Relaxed crystal structures

Sc2Nb2C3 (P4/mmm), relaxed in r2SCAN:
{"group": "P4/mmm", "cell": {"a": 4.47, "c": 4.618}, "sites": [["Nb", "1a", 0, 0, 0], ["Nb", "1c", 0.5, 0.5, 0], ["Sc", "2e", 0, 0.5, 0.5], ["C", "2f", 0, 0.5, 0], ["C", "1b", 0, 0, 0.5]]}

ScNb4C4H (I4/m), relaxed in r2SCAN:
{"group": "I4/m", "cell": {"a": 7.169, "c": 4.458}, "sites": [["Sc", "2a", 0, 0, 0], ["H", "2b", 0, 0, 0.5], ["Nb", "8h", 0.1804, 0.3844, 0], ["C", "8h", 0.3019, 0.0992, 0]]}

ScV4C4H (I4/m), relaxed in r2SCAN:
{"group": "I4/m", "cell": {"a": 6.8, "c": 4.115}, "sites": [["Sc", "2a", 0, 0, 0], ["H", "2b", 0, 0, 0.5], ["V", "8h", 0.172, 0.3818, 0], ["C", "8h", 0.309, 0.1046, 0]]}

ScMo2C2H (P-3m1), relaxed in r2SCAN:
{"group": "P-3m1", "cell": {"a": 3.058, "c": 7.628}, "sites": [["Sc", "1a", 0, 0, 0], ["C", "2d", "1/3", "2/3", 0.19], ["Mo", "2d", "1/3", "2/3", 0.6577], ["H", "1b", 0, 0, 0.5]]}

ScMo2C2H (Immm), relaxed in PBEsol:
{"group": "Immm", "cell": {"a": 3.095, "b": 9.533, "c": 4.244}, "sites": [["Sc", "2a", 0, 0, 0], ["Mo", "4g", 0, 0.3165, 0], ["C", "4h", 0, 0.3318, 0.5], ["H", "2c", 0.5, 0.5, 0]]}

Sc2NbMo2C4H (R-3m), relaxed in PBEsol:
{"group": "R-3m", "cell": {"a": 3.148, "c": 38.027}, "sites": [["Nb", "3a", 0, 0, 0], ["H", "3b", 0, 0, 0.5], ["C", "6c", 0, 0, 0.0977], ["Sc", "6c", 0, 0, 0.2044], ["C", "6c", 0, 0, 0.3004], ["Mo", "6c", 0, 0, 0.3988]]}

ScNb2N2H (P-3m1), relaxed in r2SCAN:
{"group": "P-3m1", "cell": {"a": 3.056, "c": 7.828}, "sites": [["Sc", "1a", 0, 0, 0], ["N", "2d", "1/3", "2/3", 0.1684], ["Nb", "2d", "1/3", "2/3", 0.6658], ["H", "1b", 0, 0, 0.5]]}

ScNb2MoC3H (P4/mmm), relaxed in PBEsol:
{"group": "P4/mmm", "cell": {"a": 4.39, "c": 4.424}, "sites": [["Sc", "1a", 0, 0, 0], ["Mo", "1c", 0.5, 0.5, 0], ["Nb", "2e", 0, 0.5, 0.5], ["C", "2f", 0, 0.5, 0], ["C", "1b", 0, 0, 0.5], ["H", "1d", 0.5, 0.5, 0.5]]}

ScNb2MoC3H (R3m), relaxed in PBEsol:
{"group": "R3m", "cell": {"a": 3.121, "c": 30.663}, "sites": [["Sc", "3a", 0, 0, 0], ["C", "3a", 0, 0, 0.1261], ["Nb", "3a", 0, 0, 0.2488], ["C", "3a", 0, 0, 0.3788], ["Nb", "3a", 0, 0, 0.4954], ["C", "3a", 0, 0, 0.6201], ["Mo", "3a", 0, 0, 0.7517], ["H", "3a", 0, 0, 0.8763]]}

ScNb2MoC3H (R3m), relaxed in r2SCAN:
{"group": "R3m", "cell": {"a": 3.157, "c": 31.055}, "sites": [["Sc", "3a", 0, 0, 0], ["C", "3a", 0, 0, 0.7122], ["Mo", "3a", 0, 0, 0.4176], ["C", "3a", 0, 0, 0.1259], ["Nb", "3a", 0, 0, 0.828], ["H", "3a", 0, 0, 0.8897], ["Nb", "3a", 0, 0, 0.5827], ["C", "3a", 0, 0, 0.2872]]}

ScNb2MoC3H (P3m1), relaxed in r2SCAN:
{"group": "P3m1", "cell": {"a": 3.136, "c": 10.445}, "sites": [["Sc", "1a", 0, 0, 0], ["C", "1b", "1/3", "2/3", 0.132], ["Mo", "1c", "2/3", "1/3", 0.2503], ["C", "1b", "1/3", "2/3", 0.3754], ["Nb", "1a", 0, 0, 0.49], ["H", "1a", 0, 0, 0.6695], ["Nb", "1b", "1/3", "2/3", 0.7474], ["C", "1c", "2/3", "1/3", 0.8594]]}

ScMo2C2H (Imm2), relaxed in r2SCAN:
{"group": "Imm2", "cell": {"a": 3.124, "b": 4.182, "c": 10.227}, "sites": [["Sc", "2a", 0, 0, 0], ["Mo", "2a", 0, 0, 0.3012], ["Mo", "2a", 0, 0, 0.6937], ["C", "2b", 0, 0.5, 0.3376], ["C", "2b", 0, 0.5, 0.6641], ["H", "2b", 0, 0.5, 0.0609]]}

ScNb2MoC3H (R3m), relaxed in r2SCAN:
{"group": "R3m", "cell": {"a": 3.161, "c": 30.613}, "sites": [["Sc", "3a", 0, 0, 0], ["C", "3a", 0, 0, 0.1277], ["Mo", "3a", 0, 0, 0.2467], ["C", "3a", 0, 0, 0.376], ["Nb", "3a", 0, 0, 0.5037], ["H", "3a", 0, 0, 0.6214], ["Nb", "3a", 0, 0, 0.7499], ["C", "3a", 0, 0, 0.8799]]}

Sc2NbMo2C4H (R3m), relaxed in PBEsol:
{"group": "R3m", "cell": {"a": 3.115, "c": 38.161}, "sites": [["Mo", "3a", 0, 0, 0], ["C", "3a", 0, 0, 0.1052], ["Mo", "3a", 0, 0, 0.2003], ["C", "3a", 0, 0, 0.3016], ["Sc", "3a", 0, 0, 0.4003], ["H", "3a", 0, 0, 0.5012], ["Sc", "3a", 0, 0, 0.5996], ["C", "3a", 0, 0, 0.6982], ["Nb", "3a", 0, 0, 0.8014], ["C", "3a", 0, 0, 0.8946]]}

ScV2MoC3H (R3m), relaxed in r2SCAN:
{"group": "R3m", "cell": {"a": 3.006, "c": 29.667}, "sites": [["Sc", "3a", 0, 0, 0], ["C", "3a", 0, 0, 0.1281], ["Mo", "3a", 0, 0, 0.2439], ["C", "3a", 0, 0, 0.3816], ["V", "3a", 0, 0, 0.4958], ["C", "3a", 0, 0, 0.6169], ["V", "3a", 0, 0, 0.7535], ["H", "3a", 0, 0, 0.8697]]}

ScV2MoC3H (C2/m), relaxed in r2SCAN:
{"group": "C2/m", "cell": {"a": 9.887, "b": 4.149, "c": 8.892, "beta": 117.17}, "sites": [["Sc", "4i", 0.1208, 0, 0.1898], ["H", "4i", 0.6016, 0, 0.212], ["Mo", "4i", 0.6412, 0, 0.9127], ["C", "4i", 0.1264, 0, 0.9325], ["V", "4i", 0.9035, 0, 0.3319], ["C", "4i", 0.3809, 0, 0.3226], ["V", "4i", 0.6329, 0, 0.4649], ["C", "4i", 0.1264, 0, 0.4482]]}
